Relaxed structures from a DFT study of gaseous RuI(CO)2; name: dicarbonyliodoruthenium

They can include metastable forms and fragments. An ion may have rearranged or come apart. Learned potentials proposed many of the starting structures.

The neutral form of RuI(CO)2 (2 C, 1 I, 2 O and 1 Ru atoms, doublet), relaxed in ωB97X-D3(BJ):
6
pbc="F F F"
Ru -0.501 0.316 -0.554
I -0.382 1.005 -3.022
C -1.053 -0.034 1.214
O -1.387 -0.247 2.283
C 1.144 -0.323 -0.093
O 2.179 -0.718 0.173

The cation of RuI(CO)2 (2 C, 1 I, 2 O and 1 Ru atoms, charge +1, singlet), relaxed in ωB97X-D3(BJ):
6
pbc="F F F"
Ru -0.517 -0.785 -0.717
I -0.604 1.334 -1.979
C -1.059 -0.039 0.89
O -1.373 0.465 1.846
C 1.244 -0.578 -0.178
O 2.308 -0.397 0.138

The anion of RuI(CO)2 (2 C, 1 I, 2 O and 1 Ru atoms, charge -1, singlet), relaxed in ωB97X-D3(BJ):
6
pbc="F F F"
Ru -0.226 0.26 -0.647
I -0.788 1.145 -3.068
C -0.921 0.101 0.994
O -1.402 0.015 2.051
C 1.196 -0.511 0.105
O 2.141 -1.011 0.566
